Relaxed structures: MgAuIn

In MgAuIn, one In atom in 16 was replaced by Ag, Cd or Sn. All runs used one cell of 48 atoms, in which the atoms and the lattice relaxed.

MgAuIn (F-43m), relaxed in PBEsol:
{"group": "F-43m", "cell": {"a": 6.431}, "sites": [["Au", "4d", 0.25, 0.25, 0.75], ["In", "4b", 0, 0, 0.5], ["Mg", "4a", 0, 0, 0]]}

MgAuIn (F-43m), relaxed in r2SCAN+D3(BJ):
{"group": "F-43m", "cell": {"a": 6.416}, "sites": [["Au", "4d", 0.25, 0.25, 0.75], ["In", "4b", 0, 0, 0.5], ["Mg", "4a", 0, 0, 0]]}

MgAuIn (F-43m), relaxed in HISS:
{"group": "F-43m", "cell": {"a": 6.469}, "sites": [["Au", "4d", 0.25, 0.25, 0.75], ["In", "4b", 0, 0, 0.5], ["Mg", "4a", 0, 0, 0]]}

MgAuIn (F-43m), relaxed in HSE06:
{"group": "F-43m", "cell": {"a": 6.481}, "sites": [["Au", "4d", 0.25, 0.25, 0.75], ["In", "4b", 0, 0, 0.5], ["Mg", "4a", 0, 0, 0]]}

Ag substituting for In in MgAuIn (F-43m), 1 in 16, relaxed in r2SCAN:
{"group": "I-43m", "cell": {"a": 12.897}, "sites": [["Ag", "2a", 0, 0, 0], ["Au", "8c", 0.1265, 0.1265, 0.1265], ["Au", "24g", 0.1248, 0.1248, 0.6251], ["In", "6b", 0, 0, 0.5], ["In", "24g", 0.0004, 0.2504, 0.7496], ["Mg", "8c", 0.2491, 0.2491, 0.7509], ["Mg", "12d", 0, 0.25, 0.5], ["Mg", "12e", 0, 0, 0.2462]]}

Ag substituting for In in MgAuIn (F-43m), 1 in 16, relaxed in PBEsol:
{"group": "I-43m", "cell": {"a": 12.844}, "sites": [["Ag", "2a", 0, 0, 0], ["Au", "8c", 0.1265, 0.1265, 0.1265], ["Au", "24g", 0.1245, 0.1245, 0.6254], ["In", "6b", 0, 0, 0.5], ["In", "24g", 0, 0.2506, 0.2506], ["Mg", "8c", 0.249, 0.249, 0.751], ["Mg", "12d", 0, 0.25, 0.5], ["Mg", "12e", 0, 0, 0.2445]]}

Ag substituting for In in MgAuIn (F-43m), 1 in 16, relaxed in r2SCAN+D3(BJ):
{"group": "I-43m", "cell": {"a": 12.818}, "sites": [["Ag", "2a", 0, 0, 0], ["Au", "8c", 0.1263, 0.1263, 0.1263], ["Au", "24g", 0.1248, 0.1248, 0.6251], ["In", "6b", 0, 0, 0.5], ["In", "24g", 0.0004, 0.2503, 0.7497], ["Mg", "8c", 0.2493, 0.2493, 0.7507], ["Mg", "12d", 0, 0.25, 0.5], ["Mg", "12e", 0, 0, 0.2463]]}

Ag substituting for In in MgAuIn (F-43m), 1 in 16, relaxed in HISS:
{"group": "I-43m", "cell": {"a": 12.93}, "sites": [["Ag", "2a", 0, 0, 0], ["Au", "8c", 0.1273, 0.1273, 0.1273], ["Au", "24g", 0.1249, 0.1249, 0.625], ["In", "6b", 0, 0, 0.5], ["In", "24g", 0.0006, 0.2505, 0.7495], ["Mg", "8c", 0.2486, 0.2486, 0.7514], ["Mg", "12d", 0, 0.25, 0.5], ["Mg", "12e", 0, 0, 0.2471]]}

Ag substituting for In in MgAuIn (F-43m), 1 in 16, relaxed in HSE06:
{"group": "I-43m", "cell": {"a": 12.949}, "sites": [["Ag", "2a", 0, 0, 0], ["Au", "8c", 0.1271, 0.1271, 0.1271], ["Au", "24g", 0.1247, 0.1247, 0.6251], ["In", "6b", 0, 0, 0.5], ["In", "24g", 0.0004, 0.2506, 0.7494], ["Mg", "8c", 0.2487, 0.2487, 0.7513], ["Mg", "12d", 0, 0.25, 0.5], ["Mg", "12e", 0, 0, 0.2462]]}

Cd substituting for In in MgAuIn (F-43m), 1 in 16, relaxed in r2SCAN:
{"group": "I-43m", "cell": {"a": 12.909}, "sites": [["Au", "8c", 0.126, 0.126, 0.126], ["Au", "24g", 0.1249, 0.1249, 0.625], ["Cd", "2a", 0, 0, 0], ["In", "6b", 0, 0, 0.5], ["In", "24g", 0.0002, 0.2501, 0.7499], ["Mg", "8c", 0.2494, 0.2494, 0.7506], ["Mg", "12d", 0, 0.25, 0.5], ["Mg", "12e", 0, 0, 0.249]]}

Cd substituting for In in MgAuIn (F-43m), 1 in 16, relaxed in PBEsol:
{"group": "I-43m", "cell": {"a": 12.857}, "sites": [["Au", "8c", 0.1261, 0.1261, 0.1261], ["Au", "24g", 0.1248, 0.1248, 0.6251], ["Cd", "2a", 0, 0, 0], ["In", "6b", 0, 0, 0.5], ["In", "24g", 0, 0.2503, 0.2503], ["Mg", "8c", 0.2493, 0.2493, 0.7507], ["Mg", "12d", 0, 0.25, 0.5], ["Mg", "12e", 0, 0, 0.2483]]}

Cd substituting for In in MgAuIn (F-43m), 1 in 16, relaxed in r2SCAN+D3(BJ):
{"group": "I-43m", "cell": {"a": 12.829}, "sites": [["Au", "8c", 0.1259, 0.1259, 0.1259], ["Au", "24g", 0.1249, 0.1249, 0.6251], ["Cd", "2a", 0, 0, 0], ["In", "6b", 0, 0, 0.5], ["In", "24g", 0.0001, 0.2501, 0.7499], ["Mg", "8c", 0.2495, 0.2495, 0.7505], ["Mg", "12d", 0, 0.25, 0.5], ["Mg", "12e", 0, 0, 0.2487]]}

Cd substituting for In in MgAuIn (F-43m), 1 in 16, relaxed in HISS:
{"group": "I-43m", "cell": {"a": 12.94}, "sites": [["Au", "8c", 0.1264, 0.1264, 0.1264], ["Au", "24g", 0.1249, 0.1249, 0.625], ["Cd", "2a", 0, 0, 0], ["In", "6b", 0, 0, 0.5], ["In", "24g", 0.0002, 0.2503, 0.7497], ["Mg", "8c", 0.2491, 0.2491, 0.7509], ["Mg", "12d", 0, 0.25, 0.5], ["Mg", "12e", 0, 0, 0.2493]]}

Cd substituting for In in MgAuIn (F-43m), 1 in 16, relaxed in HSE06:
{"group": "I-43m", "cell": {"a": 12.962}, "sites": [["Au", "8c", 0.1264, 0.1264, 0.1264], ["Au", "24g", 0.1249, 0.1249, 0.625], ["Cd", "2a", 0, 0, 0], ["In", "6b", 0, 0, 0.5], ["In", "24g", 0.0002, 0.2503, 0.7497], ["Mg", "8c", 0.2491, 0.2491, 0.7509], ["Mg", "12d", 0, 0.25, 0.5], ["Mg", "12e", 0, 0, 0.2491]]}

Sn substituting for In in MgAuIn (F-43m), 1 in 16, relaxed in r2SCAN:
{"group": "I-43m", "cell": {"a": 12.908}, "sites": [["Au", "8c", 0.1246, 0.1246, 0.1246], ["Au", "24g", 0.1248, 0.1248, 0.6254], ["In", "6b", 0, 0, 0.5], ["In", "24g", 0.0002, 0.2502, 0.2502], ["Mg", "8c", 0.2493, 0.2493, 0.2493], ["Mg", "12d", 0, 0.25, 0.5], ["Mg", "12e", 0, 0, 0.2495], ["Sn", "2a", 0, 0, 0]]}

Sn substituting for In in MgAuIn (F-43m), 1 in 16, relaxed in PBEsol:
{"group": "I-43m", "cell": {"a": 12.859}, "sites": [["Au", "8c", 0.1244, 0.1244, 0.1244], ["Au", "24g", 0.1249, 0.1249, 0.6253], ["In", "6b", 0, 0, 0.5], ["In", "24g", 0.0002, 0.2501, 0.2501], ["Mg", "8c", 0.2493, 0.2493, 0.2493], ["Mg", "12d", 0, 0.25, 0.5], ["Mg", "12e", 0, 0, 0.25], ["Sn", "2a", 0, 0, 0]]}

Sn substituting for In in MgAuIn (F-43m), 1 in 16, relaxed in r2SCAN+D3(BJ):
{"group": "I-43m", "cell": {"a": 12.83}, "sites": [["Au", "8c", 0.1246, 0.1246, 0.1246], ["Au", "24g", 0.1248, 0.1248, 0.6254], ["In", "6b", 0, 0, 0.5], ["In", "24g", 0.0003, 0.2502, 0.2502], ["Mg", "8c", 0.2494, 0.2494, 0.2494], ["Mg", "12d", 0, 0.25, 0.5], ["Mg", "12e", 0, 0, 0.2497], ["Sn", "2a", 0, 0, 0]]}

Sn substituting for In in MgAuIn (F-43m), 1 in 16, relaxed in HISS:
{"group": "I-43m", "cell": {"a": 12.935}, "sites": [["Au", "8c", 0.1242, 0.1242, 0.1242], ["Au", "24g", 0.1248, 0.1248, 0.6255], ["In", "6b", 0, 0, 0.5], ["In", "24g", 0.0004, 0.2503, 0.2503], ["Mg", "8c", 0.249, 0.249, 0.249], ["Mg", "12d", 0, 0.25, 0.5], ["Mg", "12e", 0, 0, 0.2491], ["Sn", "2a", 0, 0, 0]]}

Sn substituting for In in MgAuIn (F-43m), 1 in 16, relaxed in HSE06:
{"group": "I-43m", "cell": {"a": 12.958}, "sites": [["Au", "8c", 0.1243, 0.1243, 0.1243], ["Au", "24g", 0.1248, 0.1248, 0.6254], ["In", "6b", 0, 0, 0.5], ["In", "24g", 0.0003, 0.2502, 0.2502], ["Mg", "8c", 0.2491, 0.2491, 0.2491], ["Mg", "12d", 0, 0.25, 0.5], ["Mg", "12e", 0, 0, 0.2493], ["Sn", "2a", 0, 0, 0]]}
